Relaxed point defects in ScAu2In (Fm-3m)

Each is one defect in a periodic cell, named by the atoms that it adds and removes. Nearby atoms may have rearranged, and its site needn't be the most stable one. Unless it was free, the lattice is the bulk crystal's, which may come from another functional.

One In vacancy (Au24In11Sc12), relaxed in r2SCAN:
47
Lattice="0 6.7384 -6.7384 0 -6.7384 -6.7384 -10.1076 0 10.1076" pbc="T T T"
Au -1.628 -1.627 -8.441
Au -1.741 1.627 -8.405
Sc -3.291 -3.369 -6.754
In -3.441 -0.083 -6.745
Sc -3.33 3.369 -6.724
Au -5.228 -1.86 -5.219
Au -1.685 -5.13 -5.054
Au -1.685 -1.608 -5.054
Au -1.685 1.631 -5.054
Au -5.006 1.698 -5.06
Au -1.685 5.107 -5.054
In -3.395 -3.369 -3.449
Sc -0.078 -3.369 -3.354
Sc -10.041 -0.012 -3.376
In -6.738 0 -3.369
Sc -3.436 0.012 -3.362
Sc -0.039 3.369 -3.384
Sc -6.738 -3.369 -3.298
In -3.375 3.369 -3.292
Au -4.997 -5.031 -1.676
Au -8.471 -1.698 -1.678
Au -4.997 -1.707 -1.676
Au -1.741 -1.627 -1.667
Au -1.628 1.627 -1.702
Au -8.249 1.86 -1.519
Au -5.25 1.867 -1.513
Au -5.25 4.871 -1.513
Sc -6.738 -6.671 0
In -6.738 -3.369 0
Sc -6.738 -0.067 0
In -10.036 0.083 0.006
In -3.441 0.083 -0.006
Au -8.227 1.867 1.513
Au -5.228 1.86 1.519
Au -8.227 4.871 1.513
Au -8.479 -5.031 1.676
Au -8.479 -1.707 1.676
Au -5.006 -1.698 1.678
Sc -6.739 -3.369 3.298
In -10.102 3.369 3.292
In -10.082 -3.369 3.449
Sc -10.041 0.012 3.362
In -6.738 0 3.369
Sc -3.436 -0.012 3.376
Au -8.471 1.698 5.06
Au -8.249 -1.86 5.219
In -10.036 -0.083 6.745
